Relaxed structures from a DFT study of C on Al's site next to a vacancy of O in Al2O3 (R-3c)

They can include metastable forms, forms that only their symmetry keeps from distorting, and reference structures, such as a clean host or a free molecule. Many lattices were held, and may come from another functional. Learned potentials proposed many of the starting structures, and made any amorphous part.

A supercell with the defect (31 Al, 1 C and 47 O atoms, charge +1), relaxed in r2SCAN:
79
Lattice="4.7596 8.2438 0 9.5191 0 0 4.7596 -2.7479 -8.6642" pbc="T T T"
Al 9.502 -0.035 -8.432
Al 14.246 0.039 -8.42
Al 16.702 4.126 -8.429
O 10.418 -1.407 -7.569
O 5.68 -1.344 -7.57
O 7.849 -0.182 -7.573
O 12.596 -0.085 -7.567
O 10.262 1.517 -7.574
O 14.93 1.556 -7.57
O 8.139 2.77 -7.571
O 14.951 3.975 -7.58
C 11.907 4.108 -7.569
O 17.407 5.611 -7.568
O 10.578 4.161 -7.546
O 12.491 5.326 -7.511
Al 7.148 1.367 -6.755
Al 14.291 5.455 -6.698
Al 9.525 5.57 -6.688
Al 11.808 1.287 -6.631
Al 11.886 -1.403 -6.244
Al 7.089 -1.317 -6.199
Al 9.486 2.683 -6.195
Al 14.396 2.755 -6.161
O 13.33 1.423 -5.478
O 8.837 4.232 -5.455
O 4.025 -1.473 -5.416
O 8.762 -1.529 -5.449
O 11.154 0.082 -5.397
O 6.375 0.159 -5.423
O 8.588 1.316 -5.423
O 6.491 2.644 -5.415
O 11.157 2.627 -5.413
O 13.551 4.191 -5.408
O 10.983 5.525 -5.378
O 15.733 5.467 -5.422
Al 4.731 0.015 -4.556
Al 9.509 -0.047 -4.548
Al 7.182 4.143 -4.547
Al 11.898 4.121 -4.535
Al 7.145 1.374 -4.073
Al 11.872 1.359 -4.018
Al 9.524 5.523 -4.049
Al 14.306 5.481 -4.048
O 3.316 0.009 -3.273
O 5.483 1.275 -3.257
O 10.204 1.292 -3.285
O 5.679 4.07 -3.286
O 7.873 5.375 -3.27
O 10.291 7.004 -3.279
O 14.995 6.982 -3.266
O 8.055 -0.008 -3.249
O 12.615 2.85 -3.23
O 7.883 2.861 -3.244
O 10.443 4.136 -3.231
O 12.647 5.37 -3.233
Al 4.761 2.738 -2.399
Al 9.516 2.755 -2.398
Al 11.914 6.869 -2.408
Al 7.138 6.869 -2.22
Al 4.766 -0.006 -1.935
Al 9.522 0.014 -1.932
Al 7.129 4.119 -1.934
Al 11.911 4.115 -1.915
O 1.619 -0.015 -1.207
O 6.365 5.533 -1.191
O 8.689 6.854 -1.192
O 6.436 -0.123 -1.075
O 8.778 1.517 -1.076
O 6.201 2.725 -1.078
O 10.949 2.789 -1.066
O 4.024 3.974 -1.065
O 11.232 5.612 -1.075
O 4.01 1.448 -1.043
O 8.76 4.059 -1.026
O 13.405 6.876 -1.038
Al 9.564 5.582 -0.366
Al 2.296 1.34 -0.315
Al 4.842 5.456 -0.323
Al 7.134 1.372 -0.249

A supercell with the defect (31 Al, 1 C and 47 O atoms, charge +1), relaxed in HSE06:
79
Lattice="4.7596 8.2438 0 9.5191 0 0 4.7596 -2.7479 -8.6642" pbc="T T T"
Al 9.502 -0.037 -8.431
Al 14.245 0.041 -8.42
Al 16.704 4.126 -8.428
O 10.418 -1.408 -7.569
O 5.681 -1.344 -7.571
O 7.848 -0.182 -7.574
O 12.594 -0.083 -7.567
O 10.263 1.518 -7.574
O 14.929 1.558 -7.571
O 8.14 2.769 -7.573
O 14.951 3.975 -7.58
C 11.906 4.113 -7.559
O 17.409 5.611 -7.568
O 10.588 4.162 -7.54
O 12.489 5.318 -7.508
Al 7.148 1.367 -6.757
Al 14.292 5.454 -6.697
Al 9.526 5.571 -6.689
Al 11.806 1.286 -6.629
Al 11.886 -1.404 -6.244
Al 7.089 -1.315 -6.197
Al 9.486 2.682 -6.193
Al 14.396 2.755 -6.16
O 13.328 1.425 -5.48
O 8.838 4.232 -5.457
O 4.026 -1.473 -5.417
O 8.761 -1.53 -5.45
O 11.153 0.081 -5.397
O 6.374 0.16 -5.424
O 8.587 1.315 -5.423
O 6.492 2.644 -5.416
O 11.155 2.626 -5.41
O 13.552 4.191 -5.406
O 10.983 5.528 -5.376
O 15.733 5.467 -5.422
Al 4.729 0.016 -4.558
Al 9.508 -0.048 -4.549
Al 7.183 4.143 -4.549
Al 11.898 4.121 -4.537
Al 7.145 1.374 -4.072
Al 11.87 1.359 -4.015
Al 9.524 5.524 -4.046
Al 14.306 5.479 -4.045
O 3.317 0.011 -3.274
O 5.483 1.274 -3.258
O 10.202 1.292 -3.285
O 5.679 4.069 -3.286
O 7.873 5.374 -3.272
O 10.291 7.005 -3.28
O 14.993 6.982 -3.267
O 8.055 -0.008 -3.249
O 12.614 2.85 -3.23
O 7.882 2.861 -3.245
O 10.443 4.136 -3.231
O 12.647 5.369 -3.233
Al 4.761 2.737 -2.401
Al 9.516 2.756 -2.399
Al 11.914 6.869 -2.409
Al 7.138 6.869 -2.22
Al 4.767 -0.006 -1.935
Al 9.521 0.014 -1.931
Al 7.129 4.118 -1.934
Al 11.911 4.115 -1.915
O 1.618 -0.014 -1.21
O 6.364 5.532 -1.193
O 8.69 6.854 -1.196
O 6.437 -0.124 -1.075
O 8.777 1.518 -1.076
O 6.2 2.724 -1.078
O 10.948 2.789 -1.067
O 4.025 3.972 -1.066
O 11.233 5.613 -1.075
O 4.009 1.447 -1.043
O 8.761 4.06 -1.028
O 13.407 6.875 -1.038
Al 9.565 5.583 -0.369
Al 2.294 1.341 -0.319
Al 7.134 1.372 -0.25
Al 4.842 5.453 -0.328

A supercell with the defect (31 Al, 1 C and 47 O atoms, charge +1), relaxed in PBEsol:
79
Lattice="4.7596 8.2438 0 9.5191 0 0 4.7596 -2.7479 -8.6642" pbc="T T T"
Al 9.505 -0.032 -8.428
Al 14.249 0.034 -8.421
Al 16.696 4.125 -8.425
O 5.686 -1.351 -7.572
O 10.422 -1.405 -7.57
O 7.848 -0.188 -7.576
O 12.599 -0.083 -7.569
O 10.26 1.518 -7.576
O 14.925 1.556 -7.573
O 8.141 2.77 -7.574
O 14.955 3.976 -7.579
C 11.916 4.084 -7.566
O 17.408 5.613 -7.57
O 10.586 4.139 -7.548
O 12.497 5.291 -7.513
Al 7.146 1.369 -6.762
Al 14.296 5.457 -6.699
Al 9.526 5.564 -6.693
Al 11.823 1.313 -6.649
Al 11.889 -1.393 -6.243
Al 7.087 -1.314 -6.194
Al 9.488 2.682 -6.194
Al 14.389 2.758 -6.162
O 8.762 -1.53 -5.452
O 13.33 1.425 -5.471
O 8.839 4.234 -5.457
O 4.029 -1.474 -5.417
O 11.158 0.094 -5.402
O 6.371 0.164 -5.426
O 8.584 1.313 -5.427
O 6.493 2.645 -5.42
O 11.158 2.632 -5.41
O 13.553 4.196 -5.403
O 10.983 5.524 -5.382
O 15.733 5.472 -5.422
Al 4.73 0.017 -4.558
Al 9.511 -0.044 -4.554
Al 7.181 4.144 -4.553
Al 11.898 4.123 -4.536
Al 7.145 1.375 -4.073
Al 11.871 1.358 -4.022
Al 9.522 5.525 -4.046
Al 14.307 5.481 -4.045
O 3.315 0.006 -3.271
O 8.056 -0.009 -3.251
O 5.482 1.274 -3.257
O 10.2 1.293 -3.288
O 5.681 4.069 -3.287
O 7.87 5.378 -3.27
O 10.291 7.007 -3.28
O 14.998 6.985 -3.267
O 7.882 2.864 -3.249
O 12.612 2.851 -3.228
O 10.443 4.139 -3.231
O 12.647 5.371 -3.232
Al 4.758 2.738 -2.4
Al 9.515 2.758 -2.401
Al 11.914 6.87 -2.407
Al 7.137 6.87 -2.226
Al 4.766 -0.007 -1.933
Al 9.521 0.015 -1.932
Al 7.128 4.118 -1.935
Al 11.91 4.117 -1.912
O 1.619 -0.021 -1.202
O 6.371 5.538 -1.184
O 8.681 6.856 -1.186
O 6.435 -0.124 -1.075
O 8.779 1.517 -1.077
O 6.2 2.726 -1.079
O 10.948 2.789 -1.065
O 4.025 3.973 -1.063
O 11.228 5.613 -1.071
O 4.011 1.447 -1.04
O 8.76 4.053 -1.031
O 13.403 6.878 -1.038
Al 9.553 5.578 -0.359
Al 2.298 1.341 -0.319
Al 7.135 1.372 -0.251
Al 4.841 5.46 -0.321

A supercell with the defect (31 Al, 1 C and 47 O atoms, charge +1), relaxed in RPBE:
79
Lattice="4.7596 8.2438 0 9.5191 0 0 4.7596 -2.7479 -8.6642" pbc="T T T"
Al 9.505 -0.03 -8.427
Al 14.249 0.035 -8.42
Al 16.696 4.125 -8.425
O 5.683 -1.352 -7.572
O 10.417 -1.405 -7.571
O 7.85 -0.184 -7.575
O 12.601 -0.077 -7.57
O 10.265 1.514 -7.577
O 14.926 1.555 -7.572
O 8.137 2.77 -7.574
O 14.954 3.978 -7.58
O 10.582 4.133 -7.557
C 11.922 4.071 -7.57
O 17.411 5.609 -7.57
O 12.503 5.288 -7.524
Al 7.146 1.37 -6.763
Al 11.826 1.317 -6.65
Al 14.293 5.457 -6.701
Al 9.527 5.561 -6.694
Al 11.889 -1.392 -6.244
Al 7.086 -1.312 -6.194
Al 9.489 2.682 -6.196
Al 14.39 2.759 -6.163
O 8.76 -1.526 -5.453
O 13.334 1.428 -5.474
O 8.838 4.231 -5.457
O 4.027 -1.469 -5.418
O 11.156 0.092 -5.403
O 6.368 0.162 -5.426
O 8.589 1.313 -5.428
O 11.158 2.638 -5.412
O 6.492 2.65 -5.42
O 13.55 4.192 -5.405
O 10.988 5.525 -5.382
O 15.737 5.472 -5.423
Al 4.729 0.018 -4.558
Al 9.512 -0.045 -4.554
Al 7.183 4.145 -4.552
Al 11.899 4.124 -4.536
Al 7.145 1.376 -4.073
Al 11.871 1.359 -4.022
Al 9.522 5.526 -4.046
Al 14.307 5.482 -4.046
O 3.31 0.005 -3.271
O 8.052 -0.009 -3.251
O 5.483 1.278 -3.258
O 10.202 1.298 -3.288
O 5.676 4.071 -3.285
O 7.871 5.384 -3.27
O 10.293 7.004 -3.279
O 15.002 6.981 -3.267
O 12.614 2.848 -3.228
O 7.884 2.862 -3.247
O 10.439 4.14 -3.23
O 12.649 5.375 -3.232
Al 4.758 2.738 -2.399
Al 9.516 2.759 -2.399
Al 11.915 6.87 -2.406
Al 7.137 6.87 -2.224
Al 4.766 -0.007 -1.931
Al 9.521 0.015 -1.932
Al 7.128 4.119 -1.933
Al 11.911 4.117 -1.911
O 1.616 -0.02 -1.199
O 6.377 5.537 -1.175
O 8.681 6.858 -1.179
O 6.433 -0.121 -1.074
O 8.777 1.514 -1.077
O 6.204 2.726 -1.079
O 10.952 2.79 -1.063
O 4.024 3.979 -1.062
O 11.226 5.609 -1.069
O 4.009 1.444 -1.039
O 8.756 4.059 -1.026
O 13.408 6.878 -1.037
Al 9.551 5.579 -0.357
Al 2.299 1.337 -0.317
Al 7.135 1.373 -0.251
Al 4.845 5.464 -0.318
